Relaxed surfaces of MgPt19Ni8Ag6Au2 (P-3m1)

Miller indices refer to the conventional cell with roughly a = 5.5 Å, c = 20.2 Å. A slab's termination, or an adsorbate's site, needn't be the most stable one. Unless it was free, the lattice is the bulk crystal's, which may come from another functional.

A (0001) slab (12 Ag, 4 Au, 2 Mg, 16 Ni and 38 Pt atoms), relaxed in RPBE:
72
Lattice="5.609 0 0 -2.8045 4.8575 0 0 0 52.893" pbc="T T F"
Ag 1.401 0.809 7.156
Ag 4.208 0.809 7.156
Au 0 3.238 7.217
Ag 2.804 3.239 7.156
Pt 0 0 9.687
Pt 2.804 0.003 9.676
Pt 1.405 2.427 9.676
Pt 4.204 2.427 9.676
Ni 2.804 1.619 11.727
Ni 0 1.63 11.769
Ni -1.393 4.043 11.769
Ni 1.393 4.043 11.769
Pt 1.405 0.811 13.826
Pt 4.204 0.811 13.826
Pt 2.804 3.235 13.826
Pt 0 3.238 13.852
Mg 0 0 16.192
Pt 2.804 0 16.192
Pt -1.402 2.429 16.192
Pt 1.402 2.429 16.192
Pt 2.804 1.619 18.527
Pt 0 1.621 18.555
Pt -1.4 4.047 18.555
Pt 1.4 4.047 18.555
Ni 1.409 0.813 20.612
Ni 4.2 0.813 20.612
Ni 2.804 3.231 20.612
Ni 0 3.238 20.66
Pt 0 0 22.695
Pt 2.804 0.002 22.708
Pt 1.404 2.428 22.708
Pt 4.205 2.428 22.708
Ag 0 1.62 25.194
Au 2.804 1.619 25.18
Ag -1.402 4.048 25.194
Ag 1.402 4.048 25.194
Ag 1.403 0.81 27.699
Ag 4.206 0.81 27.699
Au 0 3.238 27.713
Ag 2.804 3.238 27.699
Pt 0 0 30.198
Pt -1.401 2.43 30.185
Pt 1.401 2.43 30.185
Pt 0 4.856 30.185
Ni 2.804 1.619 32.233
Ni 0 1.626 32.281
Ni -1.396 4.044 32.281
Ni 1.396 4.044 32.281
Pt 1.404 0.811 34.338
Pt 4.205 0.811 34.338
Pt 2.804 3.236 34.338
Pt 0 3.238 34.366
Mg 0 0 36.701
Pt 2.804 0 36.701
Pt -1.402 2.429 36.701
Pt 1.402 2.429 36.701
Pt 2.804 1.619 39.04
Pt 0 1.622 39.067
Pt -1.4 4.046 39.067
Pt 1.4 4.046 39.067
Ni 1.411 0.815 41.124
Ni 4.198 0.815 41.124
Ni 2.804 3.228 41.124
Ni 0 3.238 41.165
Pt 0 0 43.205
Pt -1.399 2.43 43.216
Pt 1.399 2.43 43.216
Pt 0 4.854 43.216
Ag 0 1.618 45.738
Au 2.804 1.619 45.679
Ag -1.403 4.048 45.738
Ag 1.403 4.048 45.738

A (0001) slab with O added as an adsorbate (12 Ag, 4 Au, 2 Mg, 16 Ni, 1 O and 38 Pt atoms, net moment 0.5 μB), relaxed in RPBE with the first 64 atoms held:
73
Lattice="5.609 0 0 -2.8045 4.8575 0 0 0 52.893" pbc="T T F"
Ag 1.401 0.809 5.906
Ag 4.208 0.809 5.906
Ag 2.804 3.239 5.906
Au 0 3.238 5.967
Pt 0 0 8.437
Pt 2.804 0.003 8.426
Pt 1.405 2.427 8.426
Pt 4.204 2.427 8.426
Ni 0 1.63 10.519
Ni 2.804 1.619 10.477
Ni -1.393 4.043 10.519
Ni 1.393 4.043 10.519
Pt 1.405 0.811 12.576
Pt 4.204 0.811 12.576
Pt 0 3.238 12.602
Pt 2.804 3.235 12.576
Mg 0 0 14.942
Pt 2.804 0 14.942
Pt -1.402 2.429 14.942
Pt 1.402 2.429 14.942
Pt 0 1.621 17.305
Pt 2.804 1.619 17.277
Pt -1.4 4.047 17.305
Pt 1.4 4.047 17.305
Ni 1.409 0.813 19.362
Ni 4.2 0.813 19.362
Ni 0 3.238 19.41
Ni 2.804 3.231 19.362
Pt 0 0 21.445
Pt 2.804 0.002 21.458
Pt 1.404 2.428 21.458
Pt 4.205 2.428 21.458
Ag 0 1.62 23.944
Au 2.804 1.619 23.93
Ag -1.402 4.048 23.944
Ag 1.402 4.048 23.944
Ag 1.403 0.81 26.449
Ag 4.206 0.81 26.449
Ag 2.804 3.238 26.449
Au 0 3.238 26.463
Pt 0 0 28.948
Pt -1.401 2.43 28.935
Pt 1.401 2.43 28.935
Pt 0 4.856 28.935
Ni 0 1.626 31.031
Ni 2.804 1.619 30.983
Ni -1.396 4.044 31.031
Ni 1.396 4.044 31.031
Pt 1.404 0.811 33.088
Pt 4.205 0.811 33.088
Pt 0 3.238 33.116
Pt 2.804 3.236 33.088
Mg 0 0 35.451
Pt 2.804 0 35.451
Pt -1.402 2.429 35.451
Pt 1.402 2.429 35.451
Pt 0 1.622 37.817
Pt 2.804 1.619 37.79
Pt -1.4 4.046 37.817
Pt 1.4 4.046 37.817
Ni 1.411 0.815 39.874
Ni 4.198 0.815 39.874
Ni 0 3.238 39.915
Ni 2.804 3.228 39.874
Pt -1.406 2.436 41.935
Pt 1.406 2.436 41.935
Pt 2.804 4.849 41.927
Pt 2.804 0 42.07
Ag 0 1.589 44.338
Au 2.804 1.535 44.418
Ag -1.383 4.031 44.54
Ag 1.383 4.031 44.54
O 2.804 3.033 45.873

A (0001) slab with O added as an adsorbate (12 Ag, 4 Au, 2 Mg, 16 Ni, 1 O and 38 Pt atoms, net moment 0.5 μB), relaxed in RPBE with the first 64 atoms held:
73
Lattice="5.609 0 0 -2.8045 4.8575 0 0 0 52.893" pbc="T T F"
Ag 1.401 0.809 5.906
Ag 4.208 0.809 5.906
Ag 2.804 3.239 5.906
Au 0 3.238 5.967
Pt 0 0 8.437
Pt 2.804 0.003 8.426
Pt 1.405 2.427 8.426
Pt 4.204 2.427 8.426
Ni 0 1.63 10.519
Ni 2.804 1.619 10.477
Ni -1.393 4.043 10.519
Ni 1.393 4.043 10.519
Pt 1.405 0.811 12.576
Pt 4.204 0.811 12.576
Pt 0 3.238 12.602
Pt 2.804 3.235 12.576
Mg 0 0 14.942
Pt 2.804 0 14.942
Pt -1.402 2.429 14.942
Pt 1.402 2.429 14.942
Pt 0 1.621 17.305
Pt 2.804 1.619 17.277
Pt -1.4 4.047 17.305
Pt 1.4 4.047 17.305
Ni 1.409 0.813 19.362
Ni 4.2 0.813 19.362
Ni 0 3.238 19.41
Ni 2.804 3.231 19.362
Pt 0 0 21.445
Pt 2.804 0.002 21.458
Pt 1.404 2.428 21.458
Pt 4.205 2.428 21.458
Ag 0 1.62 23.944
Au 2.804 1.619 23.93
Ag -1.402 4.048 23.944
Ag 1.402 4.048 23.944
Ag 1.403 0.81 26.449
Ag 4.206 0.81 26.449
Ag 2.804 3.238 26.449
Au 0 3.238 26.463
Pt 0 0 28.948
Pt -1.401 2.43 28.935
Pt 1.401 2.43 28.935
Pt 0 4.856 28.935
Ni 0 1.626 31.031
Ni 2.804 1.619 30.983
Ni -1.396 4.044 31.031
Ni 1.396 4.044 31.031
Pt 1.404 0.811 33.088
Pt 4.205 0.811 33.088
Pt 0 3.238 33.116
Pt 2.804 3.236 33.088
Mg 0 0 35.451
Pt 2.804 0 35.451
Pt -1.402 2.429 35.451
Pt 1.402 2.429 35.451
Pt 0 1.622 37.817
Pt 2.804 1.619 37.79
Pt -1.4 4.046 37.817
Pt 1.4 4.046 37.817
Ni 1.411 0.815 39.874
Ni 4.198 0.815 39.874
Ni 0 3.238 39.915
Ni 2.804 3.228 39.874
Pt 0 4.851 41.932
Pt 1.413 2.441 41.975
Pt 4.196 2.441 41.975
Pt 2.804 4.853 41.953
Ag 0 1.553 44.394
Au 2.804 1.588 44.378
Ag -1.416 3.968 44.55
Ag 1.416 3.968 44.55
O 2.804 0.149 45.902

A (0001) slab with O added as an adsorbate (12 Ag, 4 Au, 2 Mg, 16 Ni, 1 O and 38 Pt atoms, net moment 0.4 μB), relaxed in RPBE with the first 64 atoms held:
73
Lattice="5.609 0 0 -2.8045 4.8575 0 0 0 52.893" pbc="T T F"
Ag 1.401 0.809 5.906
Ag 4.208 0.809 5.906
Ag 2.804 3.239 5.906
Au 0 3.238 5.967
Pt 0 0 8.437
Pt 2.804 0.003 8.426
Pt 1.405 2.427 8.426
Pt 4.204 2.427 8.426
Ni 0 1.63 10.519
Ni 2.804 1.619 10.477
Ni -1.393 4.043 10.519
Ni 1.393 4.043 10.519
Pt 1.405 0.811 12.576
Pt 4.204 0.811 12.576
Pt 0 3.238 12.602
Pt 2.804 3.235 12.576
Mg 0 0 14.942
Pt 2.804 0 14.942
Pt -1.402 2.429 14.942
Pt 1.402 2.429 14.942
Pt 0 1.621 17.305
Pt 2.804 1.619 17.277
Pt -1.4 4.047 17.305
Pt 1.4 4.047 17.305
Ni 1.409 0.813 19.362
Ni 4.2 0.813 19.362
Ni 0 3.238 19.41
Ni 2.804 3.231 19.362
Pt 0 0 21.445
Pt 2.804 0.002 21.458
Pt 1.404 2.428 21.458
Pt 4.205 2.428 21.458
Ag 0 1.62 23.944
Au 2.804 1.619 23.93
Ag -1.402 4.048 23.944
Ag 1.402 4.048 23.944
Ag 1.403 0.81 26.449
Ag 4.206 0.81 26.449
Ag 2.804 3.238 26.449
Au 0 3.238 26.463
Pt 0 0 28.948
Pt -1.401 2.43 28.935
Pt 1.401 2.43 28.935
Pt 0 4.856 28.935
Ni 0 1.626 31.031
Ni 2.804 1.619 30.983
Ni -1.396 4.044 31.031
Ni 1.396 4.044 31.031
Pt 1.404 0.811 33.088
Pt 4.205 0.811 33.088
Pt 0 3.238 33.116
Pt 2.804 3.236 33.088
Mg 0 0 35.451
Pt 2.804 0 35.451
Pt -1.402 2.429 35.451
Pt 1.402 2.429 35.451
Pt 0 1.622 37.817
Pt 2.804 1.619 37.79
Pt -1.4 4.046 37.817
Pt 1.4 4.046 37.817
Ni 1.411 0.815 39.874
Ni 4.198 0.815 39.874
Ni 0 3.238 39.915
Ni 2.804 3.228 39.874
Pt -1.393 2.435 41.932
Pt 1.393 2.435 41.932
Pt 0 4.848 41.931
Pt 0 0.001 42.046
Au 2.804 1.616 44.261
Ag 0 1.589 44.516
Ag -1.428 4.061 44.514
Ag 1.428 4.061 44.514
O 0 3.239 45.894

A (0001) slab with O2H added as an adsorbate (12 Ag, 4 Au, 1 H, 2 Mg, 16 Ni, 2 O and 38 Pt atoms, net moment 0.5 μB), relaxed in RPBE with the first 64 atoms held:
75
Lattice="5.609 0 0 -2.8045 4.8575 0 0 0 52.893" pbc="T T F"
Ag 1.401 0.809 5.906
Ag 4.208 0.809 5.906
Ag 2.804 3.239 5.906
Au 0 3.238 5.967
Pt 0 0 8.437
Pt 2.804 0.003 8.426
Pt 1.405 2.427 8.426
Pt 4.204 2.427 8.426
Ni 0 1.63 10.519
Ni 2.804 1.619 10.477
Ni -1.393 4.043 10.519
Ni 1.393 4.043 10.519
Pt 1.405 0.811 12.576
Pt 4.204 0.811 12.576
Pt 0 3.238 12.602
Pt 2.804 3.235 12.576
Mg 0 0 14.942
Pt 2.804 0 14.942
Pt -1.402 2.429 14.942
Pt 1.402 2.429 14.942
Pt 0 1.621 17.305
Pt 2.804 1.619 17.277
Pt -1.4 4.047 17.305
Pt 1.4 4.047 17.305
Ni 1.409 0.813 19.362
Ni 4.2 0.813 19.362
Ni 0 3.238 19.41
Ni 2.804 3.231 19.362
Pt 0 0 21.445
Pt 2.804 0.002 21.458
Pt 1.404 2.428 21.458
Pt 4.205 2.428 21.458
Ag 0 1.62 23.944
Au 2.804 1.619 23.93
Ag -1.402 4.048 23.944
Ag 1.402 4.048 23.944
Ag 1.403 0.81 26.449
Ag 4.206 0.81 26.449
Ag 2.804 3.238 26.449
Au 0 3.238 26.463
Pt 0 0 28.948
Pt -1.401 2.43 28.935
Pt 1.401 2.43 28.935
Pt 0 4.856 28.935
Ni 0 1.626 31.031
Ni 2.804 1.619 30.983
Ni -1.396 4.044 31.031
Ni 1.396 4.044 31.031
Pt 1.404 0.811 33.088
Pt 4.205 0.811 33.088
Pt 0 3.238 33.116
Pt 2.804 3.236 33.088
Mg 0 0 35.451
Pt 2.804 0 35.451
Pt -1.402 2.429 35.451
Pt 1.402 2.429 35.451
Pt 0 1.622 37.817
Pt 2.804 1.619 37.79
Pt -1.4 4.046 37.817
Pt 1.4 4.046 37.817
Ni 1.411 0.815 39.874
Ni 4.198 0.815 39.874
Ni 0 3.238 39.915
Ni 2.804 3.228 39.874
Pt -1.4 2.429 41.947
Pt 1.39 2.432 41.95
Pt -0.002 4.846 41.948
Pt 0.005 0.003 41.991
Au 2.766 1.594 44.3
Ag -0.027 1.594 44.541
Ag -1.436 4.031 44.513
Ag 1.397 4.044 44.455
O -0.578 2.924 46.406
O 0.66 3.568 46.918
H 0.282 4.342 47.381

A (0001) slab with O2H added as an adsorbate (12 Ag, 4 Au, 1 H, 2 Mg, 16 Ni, 2 O and 38 Pt atoms, net moment 0.6 μB), relaxed in RPBE with the first 64 atoms held:
75
Lattice="5.609 0 0 -2.8045 4.8575 0 0 0 52.893" pbc="T T F"
Ag 1.401 0.809 5.906
Ag 4.208 0.809 5.906
Ag 2.804 3.239 5.906
Au 0 3.238 5.967
Pt 0 0 8.437
Pt 2.804 0.003 8.426
Pt 1.405 2.427 8.426
Pt 4.204 2.427 8.426
Ni 0 1.63 10.519
Ni 2.804 1.619 10.477
Ni -1.393 4.043 10.519
Ni 1.393 4.043 10.519
Pt 1.405 0.811 12.576
Pt 4.204 0.811 12.576
Pt 0 3.238 12.602
Pt 2.804 3.235 12.576
Mg 0 0 14.942
Pt 2.804 0 14.942
Pt -1.402 2.429 14.942
Pt 1.402 2.429 14.942
Pt 0 1.621 17.305
Pt 2.804 1.619 17.277
Pt -1.4 4.047 17.305
Pt 1.4 4.047 17.305
Ni 1.409 0.813 19.362
Ni 4.2 0.813 19.362
Ni 0 3.238 19.41
Ni 2.804 3.231 19.362
Pt 0 0 21.445
Pt 2.804 0.002 21.458
Pt 1.404 2.428 21.458
Pt 4.205 2.428 21.458
Ag 0 1.62 23.944
Au 2.804 1.619 23.93
Ag -1.402 4.048 23.944
Ag 1.402 4.048 23.944
Ag 1.403 0.81 26.449
Ag 4.206 0.81 26.449
Ag 2.804 3.238 26.449
Au 0 3.238 26.463
Pt 0 0 28.948
Pt -1.401 2.43 28.935
Pt 1.401 2.43 28.935
Pt 0 4.856 28.935
Ni 0 1.626 31.031
Ni 2.804 1.619 30.983
Ni -1.396 4.044 31.031
Ni 1.396 4.044 31.031
Pt 1.404 0.811 33.088
Pt 4.205 0.811 33.088
Pt 0 3.238 33.116
Pt 2.804 3.236 33.088
Mg 0 0 35.451
Pt 2.804 0 35.451
Pt -1.402 2.429 35.451
Pt 1.402 2.429 35.451
Pt 0 1.622 37.817
Pt 2.804 1.619 37.79
Pt -1.4 4.046 37.817
Pt 1.4 4.046 37.817
Ni 1.411 0.815 39.874
Ni 4.198 0.815 39.874
Ni 0 3.238 39.915
Ni 2.804 3.228 39.874
Pt -1.396 2.428 41.941
Pt 2.806 4.841 41.939
Pt 2.798 0.001 41.999
Pt 1.406 2.426 41.95
Ag 0.037 1.544 44.355
Au 2.835 1.537 44.409
Ag 1.416 3.985 44.441
Ag -1.372 3.983 44.516
O 3.377 2.553 46.396
O 2.256 3.305 46.989
H 1.785 2.591 47.466
